Relaxed structures: La4Zn3Bi8

One point defect at a time was put into La4Zn3Bi8: Bi vacancy (site 2 of 3); Zn-on-Bi antisite (site 2 of 3); O interstitial. The perfect cell has 30 atoms. Its lattice was held, and the atoms relaxed.

La4Zn3Bi8 (Fmm2), relaxed in PBEsol:
{"group": "Fmm2", "cell": {"a": 9.19, "b": 9.19, "c": 20.043}, "sites": [["Bi", "4a", 0, 0, 0.2514], ["Bi", "4a", 0, 0, 0.7494], ["Bi", "8b", 0.25, 0.25, 0.2497], ["Bi", "8c", 0, 0.2449, 0.5819], ["Bi", "8d", 0.2455, 0, 0.4182], ["La", "8c", 0, 0.2466, 0.8776], ["La", "8d", 0.2461, 0, 0.1221], ["Zn", "4a", 0, 0, 0.9998], ["Zn", "8b", 0.25, 0.25, 0.0002]]}

La4Zn3Bi8 (Fmm2), relaxed in r2SCAN:
{"group": "Fmm2", "cell": {"a": 9.218, "b": 9.218, "c": 20.963}, "sites": [["Bi", "4a", 0, 0, 0.251], ["Bi", "4a", 0, 0, 0.7492], ["Bi", "8b", 0.25, 0.25, 0.2498], ["Bi", "8c", 0, 0.2459, 0.5781], ["Bi", "8d", 0.2464, 0, 0.4223], ["La", "8c", 0, 0.2462, 0.8736], ["La", "8d", 0.2459, 0, 0.1257], ["Zn", "4a", 0, 0, 0], ["Zn", "8b", 0.25, 0.25, 0.0004]]}

A neutral Bi vacancy (site 2 of 3) in La4Zn3Bi8 (Fmm2), 30-atom cell, relaxed in PBEsol:
{"group": "Amm2", "cell": {"a": 9.19, "b": 9.19, "c": 20.043}, "sites": [["Bi", "2a", 0, 0, 0.2497], ["Bi", "2a", 0, 0, 0.7489], ["Bi", "2b", 0.5, 0, 0.7533], ["Bi", "4c", 0.2457, 0, 0.5836], ["Bi", "4c", 0.2641, 0, 0.0794], ["Bi", "4d", 0, 0.2461, 0.4225], ["Bi", "4e", 0.5, 0.2465, 0.41], ["Bi", "8f", 0.2559, 0.2436, 0.2503], ["La", "4c", 0.2444, 0, 0.8787], ["La", "4c", 0.2447, 0, 0.3766], ["La", "4d", 0, 0.2454, 0.1218], ["La", "4e", 0.5, 0.2405, 0.6262], ["Zn", "2a", 0, 0, 0.004], ["Zn", "2b", 0.5, 0, 0.5003], ["Zn", "8f", 0.2603, 0.2467, 0.499]]}

A neutral Bi vacancy (site 2 of 3) in La4Zn3Bi8 (Fmm2), 30-atom cell, relaxed in r2SCAN:
{"group": "Amm2", "cell": {"a": 9.218, "b": 9.218, "c": 20.963}, "sites": [["Bi", "2a", 0, 0, 0.2502], ["Bi", "2a", 0, 0, 0.7497], ["Bi", "2b", 0.5, 0, 0.7528], ["Bi", "4c", 0.2463, 0, 0.579], ["Bi", "4c", 0.2639, 0, 0.0763], ["Bi", "4d", 0, 0.2486, 0.4253], ["Bi", "4e", 0.5, 0.2452, 0.415], ["Bi", "8f", 0.2567, 0.2423, 0.2501], ["La", "4c", 0.2442, 0, 0.3726], ["La", "4c", 0.2452, 0, 0.874], ["La", "4d", 0, 0.2447, 0.1268], ["La", "4e", 0.5, 0.239, 0.6302], ["Zn", "2a", 0, 0, 0.0051], ["Zn", "2b", 0.5, 0, 0.5006], ["Zn", "8f", 0.2591, 0.2476, 0.4985]]}

A neutral Zn-on-Bi antisite (site 2 of 3) in La4Zn3Bi8 (Fmm2), 30-atom cell, relaxed in PBEsol:
{"group": "Amm2", "cell": {"a": 9.19, "b": 9.19, "c": 20.043}, "sites": [["Bi", "2a", 0, 0, 0.2497], ["Bi", "2a", 0, 0, 0.7474], ["Bi", "2b", 0.5, 0, 0.7519], ["Bi", "4c", 0.2461, 0, 0.5801], ["Bi", "4c", 0.2621, 0, 0.0839], ["Bi", "4d", 0, 0.2478, 0.4216], ["Bi", "4e", 0.5, 0.2495, 0.9107], ["Bi", "8f", 0.2551, 0.2429, 0.2495], ["La", "4c", 0.2441, 0, 0.8755], ["La", "4c", 0.2481, 0, 0.3776], ["La", "4d", 0, 0.2457, 0.122], ["La", "4e", 0.5, 0.2412, 0.6247], ["Zn", "2a", 0, 0, 0.0036], ["Zn", "2b", 0.5, 0, 0.2638], ["Zn", "2b", 0.5, 0, 0.498], ["Zn", "8f", 0.2582, 0.2469, 0.9988]]}

A neutral Zn-on-Bi antisite (site 2 of 3) in La4Zn3Bi8 (Fmm2), 30-atom cell, relaxed in r2SCAN:
{"group": "Amm2", "cell": {"a": 9.218, "b": 9.218, "c": 20.963}, "sites": [["Bi", "2a", 0, 0, 0.2508], ["Bi", "2a", 0, 0, 0.7474], ["Bi", "2b", 0.5, 0, 0.7501], ["Bi", "4c", 0.244, 0, 0.5754], ["Bi", "4c", 0.2583, 0, 0.0817], ["Bi", "4d", 0, 0.2494, 0.922], ["Bi", "4e", 0.5, 0.2476, 0.9198], ["Bi", "8f", 0.2596, 0.2396, 0.2489], ["La", "4c", 0.2446, 0, 0.8691], ["La", "4c", 0.2511, 0, 0.3733], ["La", "4d", 0, 0.2449, 0.1279], ["La", "4e", 0.5, 0.238, 0.6256], ["Zn", "2a", 0, 0, 0.003], ["Zn", "2b", 0.5, 0, 0.2679], ["Zn", "2b", 0.5, 0, 0.4989], ["Zn", "8f", 0.2517, 0.2439, 0.9991]]}

A neutral O interstitial in La4Zn3Bi8 (Fmm2), 30-atom cell, relaxed in PBEsol:
31
Lattice="6.498 6.498 0 6.498 -6.498 0 -3.249 -3.249 -10.0216" pbc="T T T"
Zn 6.519 -3.258 -9.986
Zn 3.24 0.021 -9.986
Zn 3.24 3.24 -9.96
Bi 1.152 -5.346 -9.001
O 2.748 -3.75 -8.368
Bi 5.035 -1.463 -8.383
Bi 1.532 1.532 -8.327
Bi -1.598 -1.598 -8.223
La 4.675 -4.77 -7.601
La 1.728 -1.823 -7.601
La 8.17 -1.749 -7.474
La 4.749 1.672 -7.474
Bi -0.044 -0.044 -5.062
Bi 6.451 -3.287 -4.988
Bi 3.211 -0.047 -4.988
Bi 6.466 -0.032 -4.985
Bi 9.709 -0.022 -4.989
Bi 6.476 3.211 -4.989
Bi 3.229 -3.269 -4.906
Bi 3.215 3.215 -4.901
La 1.528 1.528 -2.499
La 8.078 1.58 -2.454
La 4.861 -1.637 -2.421
La 4.863 4.863 -2.443
Bi 4.829 -4.921 -1.72
Bi 1.577 -1.669 -1.72
Bi 8.116 -1.701 -1.566
Bi 4.797 1.618 -1.566
Zn 6.663 0.165 -0.093
Zn 6.56 -3.468 -0.012
Zn 3.031 0.062 -0.012

A neutral O interstitial in La4Zn3Bi8 (Fmm2), 30-atom cell, relaxed in r2SCAN:
31
Lattice="6.5179 6.5179 0 6.5179 -6.5179 0 -3.259 -3.259 -10.4813" pbc="T T T"
Zn 6.593 -3.274 -10.452
Zn 3.244 0.075 -10.452
Zn 3.247 3.247 -10.419
Bi 1.159 -5.359 -9.388
Bi 5.09 -1.428 -8.907
O 2.769 -3.749 -8.795
Bi 1.567 1.567 -8.753
Bi -1.626 -1.626 -8.686
La 4.683 -4.771 -7.913
La 1.747 -1.835 -7.913
La 8.186 -1.741 -7.724
La 4.777 1.668 -7.724
Bi -0.045 -0.045 -5.318
Bi 3.235 -3.283 -5.156
Bi 6.461 -3.301 -5.212
Bi 3.217 -0.057 -5.212
Bi 6.475 -0.043 -5.188
Bi 9.736 -0.016 -5.227
Bi 6.502 3.218 -5.227
Bi 3.221 3.221 -5.139
La 1.529 1.529 -2.705
La 4.874 4.874 -2.67
La 4.864 -1.654 -2.561
La 8.09 1.572 -2.641
Bi 4.86 -4.968 -1.751
Bi 1.55 -1.658 -1.751
Bi 8.135 -1.706 -1.505
Bi 4.812 1.617 -1.505
Zn 6.705 0.187 -0.063
Zn 6.55 -3.504 -0.008
Zn 3.013 0.032 -0.008
